Relaxed surfaces of CuHg2GaSe4 (I-42m)

Miller indices refer to the conventional cell with roughly a = 5.9 Å, c = 12.0 Å. A slab's termination, or an adsorbate's site, needn't be the most stable one. Unless it was free, the lattice is the bulk crystal's, which may come from another functional.

A (101) slab (4 Cu, 4 Ga, 8 Hg and 16 Se atoms), relaxed in r2SCAN+rVV10 with the first 14 atoms held:
32
Lattice="5.7894 0 0 0 13.2806 0 0 0 24.5607" pbc="T T F"
Se 4.334 3.576 10.42
Se 1.439 10.217 10.42
Hg 0 1.427 10.978
Hg 2.895 8.068 10.978
Se 1.456 5.911 11.551
Se 4.35 12.552 11.551
Cu 2.895 4.117 12.28
Cu 0 10.757 12.28
Se 1.456 2.322 13.01
Se 4.35 8.962 13.01
Hg 2.895 0.165 13.583
Hg 0 6.806 13.583
Se 4.334 4.657 14.141
Se 1.439 11.297 14.141
Se 0.768 4.826 7.485
Se 4.008 11.474 7.636
Cu 5.698 12.831 8.257
Hg 2.642 3.777 8.621
Hg 5.313 9.542 8.788
Se 4.224 7.207 8.859
Se 1.652 0.791 8.962
Ga 5.754 5.495 9.626
Ga 2.843 12.102 9.661
Ga 5.738 2.771 14.9
Ga 2.859 9.378 14.935
Se 4.547 0.801 15.599
Se 1.329 7.667 15.701
Hg 2.418 5.331 15.773
Hg 5.536 11.096 15.94
Cu 2.803 2.042 16.304
Se 1.113 3.4 16.925
Se 3.663 10.047 17.075

A (101) slab with H2O added as an adsorbate (4 Cu, 4 Ga, 2 H, 8 Hg, 1 O and 16 Se atoms), relaxed in r2SCAN+rVV10 with the first 21 atoms held:
35
Lattice="5.7894 0 0 0 13.2806 0 0 0 24.5607" pbc="T T F"
Se 0.768 4.826 6.235
Se 4.008 11.474 6.386
Cu 5.698 12.831 7.007
Hg 2.642 3.777 7.371
Hg 5.313 9.542 7.538
Se 4.224 7.207 7.609
Se 1.652 0.791 7.712
Ga 5.754 5.495 8.376
Ga 2.843 12.102 8.411
Se 4.334 3.576 9.17
Se 1.439 10.217 9.17
Hg 0 1.427 9.728
Hg 2.895 8.068 9.728
Se 1.456 5.911 10.301
Se 4.35 12.552 10.301
Cu 2.895 4.117 11.03
Cu 0 10.757 11.03
Se 1.456 2.322 11.76
Se 4.35 8.962 11.76
Hg 2.895 0.165 12.333
Hg 0 6.806 12.333
Se 1.528 11.195 12.791
Se 4.371 4.591 12.867
Ga 5.76 2.729 13.666
Ga 2.893 9.329 13.699
Se 4.579 0.749 14.325
Hg 2.448 5.24 14.506
Se 1.387 7.608 14.465
Hg 5.592 11.268 14.593
Cu 2.601 1.549 15.158
Se 1.195 3.285 15.658
Se 3.76 10.128 15.789
H 2.437 12.148 15.987
O 1.793 12.892 16.021
H 1.549 12.983 16.95

A (101) slab with H2O added as an adsorbate (4 Cu, 4 Ga, 2 H, 8 Hg, 1 O and 16 Se atoms), relaxed in r2SCAN+rVV10 with the first 21 atoms held:
35
Lattice="5.7894 0 0 0 13.2806 0 0 0 24.5607" pbc="T T F"
Se 0.768 4.826 6.235
Se 4.008 11.474 6.386
Cu 5.698 12.831 7.007
Hg 2.642 3.777 7.371
Hg 5.313 9.542 7.538
Se 4.224 7.207 7.609
Se 1.652 0.791 7.712
Ga 5.754 5.495 8.376
Ga 2.843 12.102 8.411
Se 4.334 3.576 9.17
Se 1.439 10.217 9.17
Hg 0 1.427 9.728
Hg 2.895 8.068 9.728
Se 1.456 5.911 10.301
Se 4.35 12.552 10.301
Cu 2.895 4.117 11.03
Cu 0 10.757 11.03
Se 1.456 2.322 11.76
Se 4.35 8.962 11.76
Hg 2.895 0.165 12.333
Hg 0 6.806 12.333
Se 4.37 4.602 12.838
Se 1.516 11.204 12.835
Ga 5.762 2.752 13.666
Ga 2.879 9.295 13.687
Se 4.547 0.787 14.362
Se 1.361 7.591 14.441
Hg 2.602 5.285 14.622
Hg 5.606 11.005 14.629
Cu 2.832 2.075 15.077
Se 1.12 3.415 15.692
Se 3.755 9.942 15.812
H 5.19 6.012 16.213
H 4.345 7.297 16.162
O 4.284 6.335 16.29

A (101) slab (4 Cu, 4 Ga, 8 Hg and 16 Se atoms), relaxed in r2SCAN+rVV10 with the first 21 atoms held:
32
Lattice="5.7894 0 0 0 13.2806 0 0 0 24.5607" pbc="T T F"
Se 0.768 4.826 6.235
Se 4.008 11.474 6.386
Cu 5.698 12.831 7.007
Hg 2.642 3.777 7.371
Hg 5.313 9.542 7.538
Se 4.224 7.207 7.609
Se 1.652 0.791 7.712
Ga 5.754 5.495 8.376
Ga 2.843 12.102 8.411
Se 4.334 3.576 9.17
Se 1.439 10.217 9.17
Hg 0 1.427 9.728
Hg 2.895 8.068 9.728
Se 1.456 5.911 10.301
Se 4.35 12.552 10.301
Cu 2.895 4.117 11.03
Cu 0 10.757 11.03
Se 1.456 2.322 11.76
Se 4.35 8.962 11.76
Hg 2.895 0.165 12.333
Hg 0 6.806 12.333
Se 1.527 11.193 12.816
Se 4.376 4.594 12.851
Ga 5.751 2.717 13.664
Ga 2.899 9.299 13.71
Se 4.561 0.749 14.355
Hg 2.47 5.251 14.486
Se 1.368 7.592 14.461
Hg 5.61 11.025 14.606
Cu 2.822 2.003 15.058
Se 1.131 3.362 15.677
Se 3.745 10.024 15.807
